Relaxed point defects in GeSi7 (Pmn21)

Each is one defect in a periodic cell, named by the atoms that it adds and removes. Nearby atoms may have rearranged, and its site needn't be the most stable one. Unless it was free, the lattice is the bulk crystal's, which may come from another functional.

One interstitial Ge atom (Ge9Si56, charge -1, atomic moments summing to 0.3 μB), loosely relaxed in r2SCAN:
65
Lattice="7.698 6.6668 -6.3693 7.698 -6.6668 -6.3693 -7.698 6.6668 -6.3693" pbc="T T T"
Si 7.663 5.555 -16.708
Si 5.748 4.427 -15.969
Si 9.57 4.408 -15.925
Ge 3.865 7.774 -15.924
Si 7.726 1.097 -13.604
Si 5.731 4.449 -13.618
Si 9.62 4.396 -13.553
Si 1.937 11.08 -13.568
Si 3.836 1.085 -13.498
Si 11.529 1.106 -13.516
Si 1.94 4.391 -13.55
Si 3.831 7.748 -13.514
Si 5.821 2.246 -12.843
Si 1.906 8.885 -12.75
Si 1.908 2.198 -12.704
Si 9.595 2.203 -12.716
Si 3.83 5.523 -12.738
Ge 7.68 5.551 -12.739
Ge 4.385 2.817 -10.881
Si 6.984 2.778 -10.818
Si 3.811 -1.212 -10.38
Si 11.532 -1.147 -10.394
Si -1.939 2.24 -10.383
Si 9.609 2.204 -10.354
Si 3.806 5.519 -10.373
Si -1.919 8.88 -10.373
Si 1.856 8.901 -10.392
Si 7.676 -1.149 -10.33
Si 1.737 2.186 -10.341
Si -0.032 5.534 -10.329
Si 7.712 5.611 -10.325
Si 5.747 -2.253 -9.558
Si 9.627 -2.234 -9.552
Si -1.953 4.425 -9.556
Si 1.881 4.402 -9.561
Si 9.605 4.413 -9.563
Si -0.009 7.754 -9.591
Ge 3.816 7.792 -9.558
Ge 3.667 0.995 -9.489
Si 7.742 1.043 -9.522
Si -0.129 1.098 -9.538
Si 5.788 4.507 -9.549
Si 7.675 -5.521 -7.196
Si 5.721 -2.264 -7.196
Si -0.034 1.143 -7.183
Si 7.68 1.127 -7.176
Si -1.979 4.398 -7.191
Si 1.937 4.404 -7.197
Si 5.725 4.384 -7.193
Si 3.806 1.072 -7.108
Si 5.754 -4.459 -6.377
Si 3.823 -1.158 -6.37
Ge 7.677 -1.142 -6.378
Si -1.955 2.21 -6.363
Si 1.896 2.22 -6.363
Si 5.747 2.19 -6.375
Si -3.865 5.525 -6.373
Ge -0.02 5.522 -6.377
Si 3.831 5.538 -6.401
Ge 7.676 5.544 -6.392
Si 3.824 -1.177 -4.001
Si -1.921 2.234 -4.005
Si 1.889 2.257 -4.003
Ge 3.814 1.084 -3.189
Si -0.009 1.166 -3.186

One interstitial Ge atom (Ge9Si56, charge -3, atomic moments summing to 0.3 μB), loosely relaxed in r2SCAN:
65
Lattice="7.698 6.6668 -6.3693 7.698 -6.6668 -6.3693 -7.698 6.6668 -6.3693" pbc="T T T"
Si 7.667 5.592 -16.684
Si 5.732 4.502 -15.919
Si 9.577 4.458 -15.897
Si 7.661 1.164 -13.559
Si 1.923 4.442 -13.575
Si 5.708 4.471 -13.562
Si 3.791 1.126 -13.467
Si 11.499 1.139 -13.496
Si 9.61 4.42 -13.52
Si 3.817 7.777 -13.523
Si 1.937 11.106 -13.544
Si 9.563 2.229 -12.676
Si 1.835 2.259 -12.742
Si 5.729 2.283 -12.729
Si 3.808 5.56 -12.733
Ge 7.669 5.579 -12.711
Si 1.896 8.906 -12.741
Si 6.99 2.832 -10.799
Ge 4.171 2.583 -10.638
Si 11.529 -1.089 -10.381
Si -1.892 2.239 -10.365
Si 1.762 2.322 -10.404
Si 3.788 5.513 -10.366
Si 1.866 8.94 -10.368
Si 3.844 -1.215 -10.341
Si 7.65 -1.164 -10.314
Si 9.483 2.199 -10.314
Si -0.068 5.625 -10.32
Si 7.717 5.601 -10.292
Si -1.926 8.96 -10.309
Si 5.744 -2.344 -9.567
Si 9.629 -2.203 -9.573
Ge 11.533 1.176 -9.573
Si 1.815 4.492 -9.577
Si 5.745 4.473 -9.559
Si 7.43 1.004 -9.465
Si -0.033 1.142 -9.546
Si -1.944 4.437 -9.543
Si 9.604 4.413 -9.54
Ge -3.872 7.77 -9.531
Si -0.026 7.831 -9.549
Ge 3.801 7.777 -9.545
Ge 4.801 0.694 -9.254
Si 7.653 -5.504 -7.219
Si 5.708 -2.252 -7.194
Si -0.038 1.169 -7.192
Si -1.992 4.428 -7.174
Si 1.919 4.44 -7.209
Si 5.71 4.41 -7.19
Si 3.857 1.056 -7.094
Si 7.637 1.171 -7.145
Si 5.747 -4.446 -6.361
Ge 7.654 -1.105 -6.374
Si -1.965 2.221 -6.369
Si 1.909 2.233 -6.415
Ge -0.032 5.561 -6.365
Si 3.821 5.568 -6.392
Ge 7.667 5.569 -6.376
Si 3.823 -1.151 -6.323
Si 5.725 2.235 -6.29
Si -3.876 5.561 -6.336
Si 3.819 -1.176 -3.961
Si -1.909 2.16 -4.012
Si 1.906 2.275 -4.03
Si 0.026 1.148 -3.203

One interstitial Si atom (Ge8Si57, charge -2), loosely relaxed in r2SCAN:
65
Lattice="7.698 6.6668 -6.3693 7.698 -6.6668 -6.3693 -7.698 6.6668 -6.3693" pbc="T T T"
Si 7.656 5.576 -16.684
Si 5.746 4.432 -15.938
Si 9.566 4.435 -15.902
Ge 3.872 7.797 -15.906
Si 7.681 1.153 -13.575
Si 5.72 4.451 -13.586
Si 3.832 1.107 -13.486
Si 11.518 1.124 -13.504
Si 1.943 4.402 -13.537
Si 9.614 4.406 -13.532
Si 3.83 7.769 -13.491
Si 1.936 11.093 -13.55
Si 5.762 2.271 -12.754
Si 1.917 2.217 -12.688
Si 9.579 2.215 -12.697
Si 3.826 5.54 -12.722
Ge 7.672 5.564 -12.715
Si 1.906 8.907 -12.725
Si 4.424 2.844 -10.791
Si 6.983 2.771 -10.775
Si 3.815 -1.187 -10.357
Si 11.533 -1.135 -10.369
Si -1.93 2.269 -10.363
Si 3.816 5.521 -10.357
Si -1.918 8.892 -10.351
Si 1.849 8.931 -10.366
Si 7.677 -1.131 -10.309
Si 1.772 2.212 -10.332
Si 9.612 2.222 -10.334
Si -0.019 5.551 -10.3
Si 7.695 5.607 -10.293
Si -0.008 7.775 -9.564
Ge 3.811 7.807 -9.553
Si 5.749 -2.241 -9.542
Si 9.626 -2.229 -9.537
Ge 3.711 1.042 -9.484
Si -0.108 1.13 -9.531
Si 7.755 1.058 -9.486
Si -1.953 4.45 -9.537
Si 1.9 4.41 -9.54
Si 9.606 4.422 -9.541
Si 5.761 4.479 -9.527
Si 7.672 -5.49 -7.177
Si 5.716 -2.253 -7.183
Si -0.038 1.155 -7.171
Si -1.984 4.421 -7.172
Si 1.93 4.419 -7.177
Si 5.714 4.39 -7.174
Si 3.806 1.09 -7.093
Si 7.684 1.138 -7.147
Si 5.745 -4.44 -6.359
Si 3.818 -1.144 -6.358
Ge 7.678 -1.134 -6.357
Si 5.748 2.204 -6.351
Si -3.873 5.546 -6.356
Ge -0.024 5.561 -6.365
Si 3.826 5.551 -6.382
Ge 7.669 5.563 -6.38
Si -1.953 2.234 -6.348
Si 1.888 2.235 -6.349
Si 3.819 -1.167 -3.985
Si -1.92 2.251 -3.989
Si 1.879 2.264 -3.989
Ge 3.809 1.094 -3.175
Si -0.018 1.176 -3.168

One interstitial Si atom (Ge8Si57, charge -4), loosely relaxed in r2SCAN:
65
Lattice="7.698 6.6668 -6.3693 7.698 -6.6668 -6.3693 -7.698 6.6668 -6.3693" pbc="T T T"
Si 7.697 5.562 -16.664
Si 5.757 4.456 -15.913
Si 9.635 4.455 -15.906
Ge 3.842 7.767 -15.897
Si 4.075 0.992 -13.538
Si 11.353 1.013 -13.528
Si 7.695 1.164 -13.52
Si 1.861 4.346 -13.509
Si 5.683 4.432 -13.542
Si 9.652 4.423 -13.526
Si 3.831 7.742 -13.468
Si 1.998 11.197 -13.521
Si 2.19 2.074 -12.81
Si 5.811 2.247 -12.723
Si 9.586 2.241 -12.726
Si 3.762 5.506 -12.718
Ge 7.664 5.533 -12.729
Si 1.998 9.018 -12.72
Ge 0.005 12.312 -12.719
Si 0.031 3.428 -12.268
Si -1.901 2.197 -10.429
Si 1.925 2.218 -10.448
Si 5.793 2.261 -10.357
Si 9.612 2.26 -10.357
Si 3.819 5.49 -10.356
Si -0.055 5.598 -10.38
Si -1.856 8.924 -10.365
Si 1.88 8.932 -10.352
Si 3.903 -1.155 -10.332
Si 11.5 -1.16 -10.342
Si 7.682 -1.093 -10.261
Si 7.687 5.573 -10.28
Si 0.016 1.13 -9.585
Si 7.703 1.18 -9.576
Si -1.911 4.404 -9.564
Si 1.873 4.411 -9.594
Ge -3.789 7.756 -9.568
Ge 3.811 7.752 -9.561
Si 5.799 -2.273 -9.508
Si 9.583 -2.258 -9.51
Ge 3.875 1.104 -9.522
Si 5.754 4.463 -9.518
Si 9.632 4.454 -9.526
Si 0.006 7.796 -9.515
Si 7.756 1.502 -7.26
Si 0.017 1.104 -7.197
Si -1.918 4.348 -7.181
Si 1.906 4.348 -7.199
Si 5.704 4.526 -7.153
Si 7.728 -5.4 -7.133
Si 5.764 -2.374 -7.138
Si 3.932 1.063 -7.096
Si 5.569 -4.657 -6.415
Si 3.902 -1.18 -6.355
Ge 7.47 -0.696 -6.424
Si -1.893 2.151 -6.354
Si 1.944 2.161 -6.36
Si 5.778 2.326 -6.361
Si 3.75 5.508 -6.362
Si -3.747 5.513 -6.347
Ge -0.01 5.542 -6.344
Si 3.872 -1.174 -3.992
Si -1.892 2.193 -3.971
Si 1.91 2.214 -3.963
Si 0.008 1.132 -3.127

One interstitial Si atom (Ge8Si57, charge -1, atomic moments summing to 0.3 μB), loosely relaxed in r2SCAN:
65
Lattice="7.698 6.6668 -6.3693 7.698 -6.6668 -6.3693 -7.698 6.6668 -6.3693" pbc="T T T"
Si 7.662 5.575 -16.687
Si 5.747 4.444 -15.944
Si 9.57 4.434 -15.901
Ge 3.872 7.79 -15.9
Si 7.693 1.13 -13.562
Si 5.723 4.465 -13.592
Si 3.819 1.094 -13.48
Si 11.521 1.12 -13.498
Si 1.937 4.408 -13.533
Si 9.617 4.412 -13.53
Si 3.829 7.766 -13.488
Si 1.931 11.092 -13.546
Si 5.765 2.272 -12.786
Si 1.908 2.218 -12.687
Si 9.585 2.217 -12.694
Si 3.825 5.539 -12.721
Ge 7.675 5.567 -12.721
Si 1.903 8.901 -12.723
Si 4.436 2.845 -10.823
Si 6.974 2.782 -10.791
Si 3.815 -1.186 -10.359
Si 11.529 -1.133 -10.37
Si -1.93 2.258 -10.361
Si 3.804 5.515 -10.361
Si 1.855 8.922 -10.363
Si 7.674 -1.136 -10.31
Si 1.771 2.21 -10.33
Si 9.617 2.22 -10.333
Si -0.029 5.556 -10.307
Si 7.703 5.611 -10.307
Si -1.92 8.897 -10.35
Si -0.012 7.777 -9.556
Si 5.746 -2.241 -9.539
Si 9.622 -2.223 -9.534
Ge 3.715 1.042 -9.492
Si -0.106 1.122 -9.525
Si 7.752 1.055 -9.496
Si -1.952 4.445 -9.539
Si 1.881 4.416 -9.54
Si 9.605 4.429 -9.541
Si 5.771 4.5 -9.531
Ge 3.812 7.796 -9.541
Si 7.67 -5.501 -7.175
Si 5.717 -2.248 -7.177
Si 7.679 1.142 -7.152
Si -0.035 1.159 -7.167
Si -1.983 4.416 -7.173
Si 1.931 4.424 -7.175
Si 5.718 4.398 -7.171
Si 3.81 1.094 -7.099
Si 5.746 -4.443 -6.356
Si 3.82 -1.137 -6.355
Ge 7.675 -1.126 -6.358
Si -3.872 5.536 -6.353
Ge -0.028 5.545 -6.357
Si 3.826 5.553 -6.378
Ge 7.671 5.562 -6.375
Si -1.955 2.228 -6.343
Si 1.895 2.236 -6.347
Si 5.746 2.207 -6.35
Si 3.822 -1.159 -3.984
Si -1.924 2.244 -3.984
Si 1.886 2.265 -3.986
Ge 3.814 1.099 -3.169
Si -0.013 1.172 -3.166

One interstitial Si atom (Ge20Si141, charge +2), relaxed in r2SCAN:
161
Lattice="15.396 0 0 7.698 -6.6668 -12.7386 7.698 13.3337 -6.3693" pbc="T T T"
Si 13.497 2.232 -16.735
Si 17.296 2.23 -16.738
Si 21.195 2.23 -16.737
Si 24.994 2.232 -16.735
Si 19.245 5.506 -16.738
Si 26.943 5.514 -16.74
Si 15.397 5.555 -16.695
Si 23.096 5.557 -16.694
Si 15.397 1.122 -15.926
Ge 19.245 1.104 -15.921
Si 23.094 1.121 -15.926
Ge 26.944 1.102 -15.923
Si 13.474 4.439 -15.93
Si 17.317 4.435 -15.93
Si 21.174 4.436 -15.93
Si 25.017 4.438 -15.931
Si 15.386 7.783 -15.945
Ge 19.242 7.774 -15.94
Si 23.096 7.784 -15.943
Ge 26.938 7.771 -15.925
Si 9.647 -2.236 -13.553
Si 13.446 -2.236 -13.552
Si 17.346 -2.235 -13.552
Si 21.143 -2.235 -13.553
Si 15.396 1.146 -13.556
Si 23.094 1.146 -13.556
Si 13.437 4.422 -13.56
Si 17.341 4.418 -13.563
Si 21.151 4.419 -13.563
Si 25.052 4.421 -13.562
Si 15.33 7.772 -13.581
Si 23.153 7.776 -13.577
Si 11.547 1.096 -13.506
Si 19.246 1.097 -13.506
Si 19.243 7.734 -13.517
Si 26.942 7.759 -13.512
Si 17.274 8.856 -12.769
Si 21.21 8.863 -12.766
Si 9.628 -4.442 -12.743
Si 13.468 -4.442 -12.743
Si 17.32 -4.438 -12.739
Si 21.171 -4.438 -12.741
Si 11.548 -1.127 -12.743
Ge 15.396 -1.11 -12.736
Si 19.246 -1.124 -12.741
Ge 23.096 -1.111 -12.736
Si 13.47 2.219 -12.745
Si 17.326 2.216 -12.741
Si 21.168 2.217 -12.741
Si 25.023 2.218 -12.746
Si 11.548 5.54 -12.744
Ge 15.393 5.532 -12.735
Si 19.248 5.513 -12.741
Ge 23.1 5.535 -12.735
Si 13.453 8.896 -12.739
Si 25.037 8.895 -12.739
Si 19.234 10.006 -11.577
Si 9.591 -4.434 -10.372
Si 13.497 -4.434 -10.372
Si 17.296 -4.429 -10.371
Si 21.187 -4.431 -10.372
Si 11.548 -1.148 -10.373
Si 19.246 -1.149 -10.373
Si 9.593 2.236 -10.376
Si 13.502 2.233 -10.376
Si 17.296 2.227 -10.373
Si 21.195 2.227 -10.373
Si 11.547 5.515 -10.377
Si 19.247 5.479 -10.379
Si 9.61 8.906 -10.373
Si 13.483 8.908 -10.373
Si 7.694 -1.102 -10.315
Si 15.4 -1.103 -10.317
Si 15.393 5.545 -10.323
Si 23.098 5.546 -10.324
Si 17.258 8.876 -10.35
Si 21.229 8.881 -10.348
Si 9.624 -2.229 -9.569
Si 13.472 -2.228 -9.571
Si 17.321 -2.226 -9.559
Si 21.169 -2.227 -9.558
Si 7.699 1.122 -9.559
Ge 11.548 1.111 -9.566
Si 15.396 1.121 -9.559
Ge 19.246 1.104 -9.551
Si 9.627 4.436 -9.556
Si 13.467 4.435 -9.555
Si 17.312 4.429 -9.551
Si 21.18 4.427 -9.55
Si 13.467 11.107 -9.55
Ge 19.245 7.726 -9.533
Ge 11.547 7.764 -9.546
Si 15.34 7.756 -9.539
Si 23.146 7.756 -9.541
Si 9.631 11.105 -9.548
Si 17.295 11.12 -9.548
Si 21.201 11.121 -9.547
Si 5.738 -2.239 -7.192
Si 9.622 -2.225 -7.19
Si 13.471 -2.222 -7.192
Si 17.355 -2.239 -7.192
Si 7.691 1.156 -7.193
Si 11.546 1.177 -7.154
Si 15.401 1.156 -7.193
Si 9.649 4.438 -7.188
Si 13.448 4.442 -7.188
Si 17.346 4.427 -7.185
Si 21.147 4.426 -7.183
Si 7.704 7.81 -7.177
Si 15.393 7.812 -7.174
Si 9.651 11.093 -7.182
Si 13.442 11.093 -7.182
Si 17.35 11.093 -7.171
Si 21.142 11.093 -7.171
Si 19.244 1.1 -7.137
Si 11.548 7.765 -7.133
Si 19.246 7.767 -7.111
Ge 7.676 -1.097 -6.361
Si 11.55 -1.064 -6.399
Ge 15.422 -1.097 -6.361
Si 19.246 -1.12 -6.369
Si 5.767 2.223 -6.367
Si 9.608 2.237 -6.368
Si 13.488 2.239 -6.367
Si 17.328 2.223 -6.368
Si 11.549 5.543 -6.369
Si 19.249 5.532 -6.372
Ge 7.699 5.552 -6.361
Ge 15.403 5.555 -6.362
Si 9.631 8.889 -6.368
Si 13.467 8.89 -6.367
Si 17.322 8.887 -6.368
Si 21.174 8.886 -6.369
Ge 7.706 12.226 -6.373
Si 11.549 12.21 -6.37
Ge 15.392 12.227 -6.374
Si 19.247 12.21 -6.371
Si 3.85 -1.146 -4.002
Si 7.678 -1.091 -3.953
Si 11.552 -1.091 -3.97
Si 15.42 -1.091 -3.952
Si 5.794 2.236 -3.999
Si 17.3 2.236 -3.999
Si 9.578 2.252 -4.003
Si 13.517 2.25 -4.002
Si 11.548 5.516 -4.001
Si 19.246 5.514 -4
Si 7.694 5.566 -3.946
Si 15.402 5.566 -3.948
Ge 3.849 1.107 -3.176
Si 7.693 1.13 -3.181
Si 15.402 1.129 -3.18
Ge 11.547 1.191 -3.158
Si 5.776 4.439 -3.184
Si 17.32 4.44 -3.185
Si 9.618 4.453 -3.182
Si 13.477 4.452 -3.183
Si 3.849 1.098 -0.762
Si 7.697 1.151 -0.814
Si 15.395 1.15 -0.814
Si 11.547 1.105 -0.747
